Relaxed structures: Fddd TiSi2(010) on F-43m AlSb(110)

5 cells of TiSi2(010) on 4 of AlSb(110), with [001] along [1-10]; the film is strained by +3.2% and +2.5% in the plane and −0.5% along its normal. The learned potential PET-MAD placed the film on the substrate, for up to three pairs of terminations. DFT then relaxed up to 6 Å on each side of the interface, with the rest of the substrate held and the rest of the film rigid, and the same atoms of each slab alone.

The strained slab of Fddd TiSi2(010) alone (60 Si and 30 Ti atoms), relaxed in r2SCAN+rVV10:
90
Lattice="-8.7189 0 0 -4.3594 -12.3304 0 0 0 25.6" pbc="T T F"
Si -8.165 -9.913 7.17
Si -3.828 -7.405 7.169
Si -8.148 -5.01 7.172
Si -3.823 -2.488 7.169
Si -8.172 -0.037 7.171
Ti -10.613 -10.762 7.767
Ti -6.253 -8.294 7.766
Ti -10.613 -5.83 7.769
Ti -6.253 -3.364 7.768
Ti -1.895 -0.897 7.767
Si -8.514 -12.107 8.374
Si -4.153 -9.635 8.363
Si -8.517 -7.178 8.385
Si -4.152 -4.707 8.364
Si -8.515 -2.235 8.378
Si -6.364 -10.749 8.846
Si -10.731 -8.284 8.84
Si -2.01 -3.352 8.842
Si -6.366 -0.883 8.844
Si -6.359 -5.816 8.852
Ti -8.555 -4.607 9.749
Ti -12.915 -12.007 9.754
Ti -8.555 -9.54 9.753
Ti -4.196 -7.076 9.756
Ti -4.197 -2.143 9.755
Si -10.709 -10.809 10.468
Si -6.348 -8.344 10.469
Si -10.709 -5.877 10.469
Si -6.349 -3.412 10.47
Si -1.99 -0.946 10.469
Si -8.541 -12.026 11.005
Si -4.181 -9.562 11.003
Si -8.54 -7.094 11.007
Si -4.181 -4.629 11.004
Si -8.541 -2.162 11.005
Ti -6.369 -10.789 11.7
Ti -10.728 -8.322 11.699
Ti -6.369 -5.857 11.701
Ti -2.01 -3.391 11.7
Ti -6.369 -0.924 11.7
Si -12.905 -12.021 12.494
Si -8.546 -9.555 12.494
Si -4.186 -7.088 12.494
Si -8.546 -4.622 12.494
Si -4.186 -2.156 12.494
Si -10.726 -10.79 13.107
Si -6.366 -8.324 13.107
Si -10.726 -5.858 13.107
Si -6.366 -3.392 13.107
Si -2.007 -0.925 13.107
Ti -8.547 -12.019 13.832
Ti -4.187 -9.553 13.832
Ti -8.547 -7.087 13.832
Ti -4.187 -4.621 13.832
Ti -8.547 -2.155 13.832
Si -6.366 -10.785 14.51
Si -10.725 -8.319 14.51
Si -6.366 -5.853 14.51
Si -2.006 -3.387 14.51
Si -6.366 -0.921 14.51
Si -12.898 -12.037 15.072
Si -8.538 -9.571 15.072
Si -4.179 -7.105 15.072
Si -8.538 -4.639 15.072
Si -4.179 -2.173 15.072
Ti -10.735 -10.783 15.833
Ti -6.376 -8.317 15.833
Ti -10.735 -5.851 15.833
Ti -6.376 -3.385 15.833
Ti -2.017 -0.918 15.833
Si -8.525 -12.01 16.655
Si -4.166 -9.543 16.655
Si -8.525 -7.077 16.655
Si -4.166 -4.611 16.655
Si -8.525 -2.145 16.655
Si -6.382 -10.866 16.999
Si -10.742 -8.4 16.999
Si -6.382 -5.934 16.999
Si -2.023 -3.468 16.999
Si -6.382 -1.002 16.999
Ti -12.847 -12.015 17.778
Ti -8.487 -9.549 17.778
Ti -4.128 -7.083 17.778
Ti -8.487 -4.617 17.778
Ti -4.128 -2.151 17.778
Si -10.257 -11.427 18.373
Si -5.898 -8.961 18.373
Si -10.257 -6.495 18.373
Si -5.898 -4.029 18.373
Si -1.538 -1.563 18.373
